Crystal record: Ba4SrTe5 (R-3m)

The starting structure is a guess, made by putting other elements into another crystal's structure, and relaxing or resizing it with learned potentials.

Structure relaxed by HSE06 in our DFT code. Relaxed separately: r2SCAN (our DFT code), the machine-learned potential SevenNet-0 and MS-PBEl (VASP).

Computing times, on virtual CPUs of a shared AMD EPYC server
Method | k-points | One run
HSE06 (our DFT code) | 3×3×3 | 61 s on 2 CPUs
r2SCAN (our DFT code) | 6×6×6 | 2.1 min on 1 CPU
MS-PBEl (VASP) | 6×6×6 | not given
r2SCAN+D4 (VASP) | 6×6×6 | not given
B3PW91 (VASP) | 3×3×3 | not given
SevenNet-0 | n/a | under 1 s on 1 CPU
One run is the wall time to compute the 10-atom cell from scratch, at fixed geometry with those k-points, plus any analysis of its bands, orbitals and charges, which differs between methods. Semilocal runs correct the energies, forces and stresses of HSE06 (our DFT code) for a coarse k-mesh, and a single run's time leaves them out.

Spin-orbit coupling is left out of the properties listed below, though the crystal holds Te. MS-PBEl is a meta-GGA “made simple”, meant for molecules on metals. MS-PBEl typically makes a semiconductor's gap 0.7 eV too narrow. The HSE06 k-mesh is coarse, which can put its gap about 0.05 eV off. A review of the runs doubts the band gap from B3PW91 (VASP), as the k-mesh, or the interpolation on it, may be too coarse.

The crystal is trigonal (R-3m). Its primitive cell in fractional coordinates:
a, b, c = 4.932, 4.932, 20.339 Å; α, β, γ = 90°, 96.96°, 120°
Sr 0 0 0
Te 0 0.5 0.5
Te 0.1974 0.0987 0.2962
Te 0.8026 0.9013 0.7038
Te 0.6052 0.3026 0.9077
Te 0.3948 0.6974 0.0923
Ba 0.4013 0.2006 0.6019
Ba 0.5987 0.7994 0.3981
Ba 0.7961 0.3981 0.1942
Ba 0.2039 0.6019 0.8058

Ba has 6 Te at 3.51 Å; Sr has 6 Te at 3.40 Å.

Property | HSE06 | r2SCAN | SevenNet-0 | MS-PBEl
Band gap (eV) | 2.31 | 1.99 | n/a | 2.05
Formation energy (eV/atom) | −2.028 | −2.102 | −1.829 | −1.902
Volume per atom (Å³) | 42.41 | 42.73 | 42.70 | 43.72
Bulk modulus (GPa) | n/a | n/a | 25 | n/a
Harmonic-mean electron mass (m_e) | n/a | 0.385 | n/a | 0.401
Harmonic-mean hole mass (m_e) | n/a | 0.43 | n/a | 0.44
Shear modulus (GPa) | n/a | n/a | 8 | n/a

In HSE06 the gap is indirect.

At 0 K, HSE06 finds no imaginary vibration at the zone centre, though SevenNet-0 finds it unstable, with imaginary vibration in a supercell of 40 atoms (down to 54i cm⁻¹).